Relaxed structures: P213 RhSi(111) on I4/mmm Pa(110)

1 cell of RhSi(111) on 4 of Pa(110), with [1-10] along [001]; the film is strained by −3.5% and −3.9% in the plane and +3.8% along its normal. The learned potential PET-MAD placed the film on the substrate, for up to three pairs of terminations. DFT then relaxed up to 6 Å on each side of the interface, with the rest of the substrate held and the rest of the film rigid, and the same atoms of each slab alone.

The interface (20 Pa, 20 Rh and 20 Si atoms), relaxed in r2SCAN+rVV10:
60
Lattice="6.3606 0 0 3.1803 5.531 0 0 0 40.32" pbc="T T F"
Pa 1.591 2.764 7.201
Pa 4.772 2.764 7.201
Pa 3.182 5.53 7.201
Pa 6.362 5.53 7.201
Pa 3.181 2.76 9.963
Pa 6.362 2.76 9.963
Pa 4.771 5.526 9.963
Pa 7.952 5.526 9.963
Pa 0 0 12.725
Pa 3.18 0 12.725
Pa 1.59 2.766 12.725
Pa 4.771 2.766 12.725
Pa 1.579 0.037 15.414
Pa 4.751 0.056 15.467
Pa 3.115 2.82 15.537
Pa 6.335 2.806 15.578
Pa 0.205 0.072 18.054
Pa 3.238 0.077 18.076
Pa 4.656 2.881 18.357
Pa 1.71 2.862 18.564
Rh 5.165 0.922 20.053
Si 5.074 4.763 20.451
Rh 2.597 1.399 21.038
Rh 6.686 3.033 21.036
Rh 2.893 4.106 21.104
Si 6.738 0.779 21.985
Si 4.521 2.512 21.977
Si 7.284 5.24 21.962
Rh 5.128 4.693 22.929
Si 1.944 2.837 22.989
Rh 3.546 1.221 23.899
Rh 6.11 2.271 23.906
Rh 8.91 5.046 23.903
Si 1.36 0.648 24.817
Si 4.133 3.432 24.814
Si 6.711 4.455 24.817
Rh 1.95 2.842 25.632
Si 5.13 1 25.82
Rh 2.924 0.436 26.716
Rh 5.745 3.197 26.717
Rh 3.534 4.894 26.718
Si 0.962 1.59 27.609
Si 3.521 2.611 27.607
Si 7.719 4.328 27.608
Rh 5.129 1 28.399
Si 5.128 4.69 28.603
Rh 2.584 1.381 29.502
Rh 6.723 3.022 29.507
Rh 2.891 4.13 29.506
Si 6.698 0.772 30.386
Si 4.54 2.483 30.386
Si 7.327 5.284 30.387
Rh 5.129 4.689 31.092
Si 1.949 2.852 31.495
Rh 3.49 1.191 32.292
Rh 6.106 2.338 32.297
Rh 8.973 5.019 32.296
Si 1.324 0.756 33.038
Si 4.066 3.35 33.037
Si 6.809 4.442 33.03

The strained slab of P213 RhSi(111) alone (20 Rh and 20 Si atoms), relaxed in r2SCAN+rVV10:
40
Lattice="6.3606 0 0 3.1803 5.531 0 0 0 25.92" pbc="T T F"
Rh 5.399 0.919 6.539
Si 5.406 4.607 6.625
Rh 2.768 1.234 7.432
Rh 6.983 3.045 7.439
Rh 3.262 4.008 7.434
Si 0.611 0.693 8.24
Si 4.804 2.398 8.238
Si 7.599 5.194 8.236
Rh 5.402 4.606 9.176
Si 2.223 2.763 9.301
Rh 3.822 1.118 10.184
Rh 6.36 2.191 10.187
Rh 9.197 4.977 10.187
Si 1.635 0.562 11.1
Si 4.409 3.357 11.099
Si 6.973 4.37 11.099
Rh 2.219 2.763 11.902
Si 5.4 0.921 12.106
Rh 3.194 0.356 13.002
Rh 6.015 3.118 13.003
Rh 3.804 4.814 13.004
Si 1.232 1.511 13.895
Si 3.791 2.531 13.892
Si 7.989 4.248 13.894
Rh 5.399 0.92 14.685
Si 5.398 4.61 14.889
Rh 2.854 1.301 15.788
Rh 6.993 2.943 15.793
Rh 3.161 4.051 15.792
Si 0.607 0.693 16.672
Si 4.81 2.404 16.672
Si 7.597 5.205 16.673
Rh 5.399 4.61 17.378
Si 2.218 2.772 17.781
Rh 3.76 1.112 18.577
Rh 6.376 2.259 18.583
Rh 2.882 4.939 18.582
Si 1.594 0.677 19.324
Si 4.336 3.271 19.323
Si 7.079 4.363 19.316

The interface (20 Pa, 20 Rh and 20 Si atoms), relaxed in r2SCAN+rVV10:
60
Lattice="6.3606 0 0 3.1803 5.531 0 0 0 40.32" pbc="T T F"
Pa 1.591 2.764 6.993
Pa 4.772 2.764 6.993
Pa 3.182 5.53 6.993
Pa 6.362 5.53 6.993
Pa 3.181 2.76 9.756
Pa 6.362 2.76 9.756
Pa 4.771 5.526 9.756
Pa 7.952 5.526 9.756
Pa 0 0 12.518
Pa 3.18 0 12.518
Pa 1.59 2.766 12.518
Pa 4.771 2.766 12.518
Pa 3.191 2.886 15.238
Pa 6.383 2.896 15.232
Pa 4.778 0.099 15.345
Pa 1.63 0.175 15.329
Pa 4.657 2.98 17.755
Pa 6.282 0.157 18
Pa 7.778 2.708 18.092
Pa 3.395 0.122 18.224
Rh 4.915 2.404 20.292
Rh 2.52 3.944 20.285
Rh 4.968 5.257 20.278
Si 2.626 1.761 21.13
Si 6.721 3.584 21.133
Si 6.267 0.742 21.178
Rh 4.132 0.161 21.98
Si 4.15 3.838 22.225
Rh 1.591 0.524 23.07
Rh 5.726 2.193 23.103
Rh 1.923 3.29 23.069
Si 3.549 1.656 23.966
Si 6.325 4.44 23.962
Si 8.896 5.448 23.963
Rh 4.136 3.85 24.82
Si 7.324 2.006 24.987
Rh 2.543 0.368 25.88
Rh 5.113 1.441 25.878
Rh 7.935 4.203 25.879
Si 3.151 2.596 26.771
Si 5.711 3.616 26.769
Si 3.548 5.333 26.77
Rh 7.318 2.004 27.595
Si 4.14 0.162 27.785
Rh 4.767 2.383 28.662
Rh 2.554 4.033 28.666
Rh 5.086 5.131 28.666
Si 6.339 0.756 29.559
Si 2.53 1.78 29.559
Si 6.726 3.487 29.562
Rh 4.139 0.163 30.255
Si 4.138 3.853 30.55
Rh 1.685 0.618 31.482
Rh 5.751 2.074 31.478
Rh 8.158 3.338 31.482
Si 3.626 1.594 32.483
Si 6.35 4.544 32.483
Si 8.809 5.429 32.476
Rh 4.143 3.853 32.843
Si 7.313 2.018 33.348

The strained slab of P213 RhSi(111) alone (20 Rh and 20 Si atoms), relaxed in r2SCAN+rVV10:
40
Lattice="6.3606 0 0 3.1803 5.531 0 0 0 25.92" pbc="T T F"
Rh 4.994 2.057 6.491
Rh 2.715 3.581 6.49
Rh 5.172 4.802 6.491
Si 6.43 0.374 7.121
Si 2.719 1.361 7.121
Si 6.906 3.173 7.125
Rh 7.474 5.324 8.062
Si 4.295 3.481 8.255
Rh 1.747 0.176 9.167
Rh 5.895 1.814 9.171
Rh 2.056 2.921 9.169
Si 3.713 1.288 10.016
Si 6.473 4.074 10.013
Si 9.05 5.081 10.015
Rh 4.295 3.48 10.855
Si 1.116 1.639 11.045
Rh 2.699 0.003 11.941
Rh 5.269 1.076 11.938
Rh 8.09 3.837 11.94
Si 3.307 2.23 12.832
Si 5.866 3.251 12.829
Si 3.704 4.968 12.83
Rh 1.113 1.639 13.655
Si 7.475 5.328 13.845
Rh 4.923 2.018 14.722
Rh 2.709 3.668 14.727
Rh 5.242 4.766 14.726
Si 6.495 0.391 15.62
Si 2.685 1.415 15.619
Si 6.881 3.121 15.623
Rh 7.475 5.329 16.315
Si 4.293 3.488 16.61
Rh 1.84 0.252 17.543
Rh 5.906 1.708 17.538
Rh 1.953 2.973 17.542
Si 3.782 1.228 18.543
Si 6.506 4.178 18.543
Si 8.964 5.064 18.536
Rh 4.298 3.487 18.904
Si 1.108 1.653 19.408

The interface (20 Pa, 20 Rh and 20 Si atoms), relaxed in r2SCAN+rVV10:
60
Lattice="6.3606 0 0 3.1803 5.531 0 0 0 40.32" pbc="T T F"
Pa 1.591 2.764 6.901
Pa 4.772 2.764 6.901
Pa 3.182 5.53 6.901
Pa 6.362 5.53 6.901
Pa 3.181 2.76 9.664
Pa 6.362 2.76 9.664
Pa 4.771 5.526 9.664
Pa 7.952 5.526 9.664
Pa 0 0 12.426
Pa 3.18 0 12.426
Pa 1.59 2.766 12.426
Pa 4.771 2.766 12.426
Pa 6.364 2.666 15.128
Pa 3.174 2.657 15.158
Pa 4.8 5.378 15.238
Pa 7.956 5.435 15.298
Pa 1.544 2.605 17.693
Pa 4.949 2.632 17.856
Pa 3.157 5.344 18.12
Pa 6.332 5.386 18.384
Si 3.229 2.53 19.978
Rh 7.326 2.005 20.498
Rh 4.837 0.756 20.613
Rh 4.065 4.738 20.672
Si 8.06 4.083 21.418
Si 5.471 3.052 21.474
Si 2.694 0.389 21.562
Rh 3.302 2.534 22.438
Si 6.479 0.67 22.538
Rh 4.283 0.124 23.443
Rh 7.096 2.883 23.386
Rh 4.901 4.576 23.463
Si 2.309 1.277 24.344
Si 4.897 2.295 24.346
Si 2.705 4.032 24.347
Rh 6.488 0.698 25.167
Si 6.496 4.377 25.344
Rh 3.923 1.048 26.249
Rh 1.712 2.744 26.25
Rh 4.282 3.818 26.247
Si 1.699 0.462 27.138
Si 5.897 2.179 27.139
Si 8.681 4.972 27.14
Rh 6.486 4.381 27.964
Si 3.307 2.541 28.143
Rh 4.908 0.881 29.031
Rh 7.433 1.971 29.031
Rh 3.932 4.765 29.027
Si 2.72 0.329 29.943
Si 5.507 3.14 29.941
Si 8.052 4.155 29.941
Rh 3.307 2.54 30.61
Si 6.485 0.702 30.947
Rh 4.203 0.186 31.816
Rh 7.188 2.944 31.814
Rh 4.887 4.505 31.811
Si 2.311 1.258 32.726
Si 4.914 2.322 32.719
Si 2.694 4.061 32.729
Rh 6.486 0.704 33.316

The strained slab of P213 RhSi(111) alone (20 Rh and 20 Si atoms), relaxed in r2SCAN+rVV10:
40
Lattice="6.3606 0 0 3.1803 5.531 0 0 0 26.88" pbc="T T F"
Si 3.213 2.418 6.707
Rh 4.777 0.739 7.536
Rh 7.328 1.885 7.527
Rh 3.857 4.631 7.521
Si 2.62 0.232 8.247
Si 5.376 3.014 8.233
Si 7.962 4.011 8.243
Rh 3.203 2.42 9.211
Si 6.388 0.576 9.368
Rh 4.169 0.007 10.253
Rh 6.998 2.785 10.252
Rh 4.802 4.465 10.25
Si 2.212 1.165 11.144
Si 4.782 2.186 11.144
Si 2.614 3.91 11.144
Rh 6.385 0.575 11.963
Si 6.385 4.264 12.157
Rh 3.82 0.931 13.054
Rh 1.609 2.628 13.055
Rh 4.179 3.701 13.052
Si 1.596 0.345 13.943
Si 5.795 2.062 13.944
Si 8.578 4.855 13.945
Rh 6.384 4.264 14.769
Si 3.204 2.424 14.948
Rh 4.805 0.764 15.836
Rh 7.33 1.855 15.836
Rh 3.829 4.648 15.832
Si 2.618 0.212 16.747
Si 5.404 3.024 16.746
Si 7.949 4.039 16.746
Rh 3.204 2.423 17.414
Si 6.382 0.585 17.752
Rh 4.1 0.07 18.621
Rh 7.085 2.827 18.618
Rh 4.784 4.388 18.616
Si 2.208 1.141 19.531
Si 4.811 2.205 19.524
Si 2.591 3.944 19.534
Rh 6.383 0.587 20.12
